Relaxed crystal structures

PaFeSb2 (P4/nmm), relaxed in r2SCAN+rVV10:
{"group": "P4/nmm", "origin": 2, "cell": {"a": 4.383, "c": 9.149}, "sites": [["Pa", "2c", 0.25, 0.25, 0.2239], ["Fe", "2a", 0.75, 0.25, 0], ["Sb", "2b", 0.75, 0.25, 0.5], ["Sb", "2c", 0.25, 0.25, 0.8468]]}

Pu2Al3Ge3 (Pmmm), relaxed in r2SCAN+rVV10:
{"group": "Pmmm", "cell": {"a": 4.219, "b": 4.229, "c": 8.376}, "sites": [["Pu", "2q", 0, 0, 0.256], ["Al", "1e", 0, 0.5, 0], ["Al", "2t", 0.5, 0.5, 0.2408], ["Ge", "1b", 0.5, 0, 0], ["Ge", "1d", 0.5, 0, 0.5], ["Ge", "1g", 0, 0.5, 0.5]]}

Mn4Co5Ga (P4/mmm), relaxed in r2SCAN+rVV10:
{"group": "P4/mmm", "cell": {"a": 2.852, "c": 14.099}, "sites": [["Mn", "2g", 0, 0, 0.0998], ["Mn", "2g", 0, 0, 0.2994], ["Co", "1c", 0.5, 0.5, 0], ["Co", "2h", 0.5, 0.5, 0.1994], ["Co", "2h", 0.5, 0.5, 0.4001], ["Ga", "1b", 0, 0, 0.5]]}

Th2Co2Tl (Cmmm), relaxed in r2SCAN+rVV10:
{"group": "Cmmm", "cell": {"a": 3.917, "b": 14.928, "c": 3.644}, "sites": [["Th", "4i", 0, 0.1477, 0], ["Co", "4j", 0, 0.3154, 0.5], ["Tl", "2c", 0.5, 0, 0.5]]}

Fe5Ni7 (C2/m), relaxed in r2SCAN+rVV10:
{"group": "C2/m", "cell": {"a": 10.633, "b": 3.441, "c": 7.199, "beta": 90.58}, "sites": [["Fe", "2a", 0, 0, 0], ["Fe", "4i", 0.1681, 0, 0.2432], ["Fe", "4i", 0.3381, 0, 0.4924], ["Ni", "2c", 0, 0, 0.5], ["Ni", "4i", 0.1658, 0, 0.7507], ["Ni", "4i", 0.3327, 0, 0.999], ["Ni", "4i", 0.4978, 0, 0.7497]]}
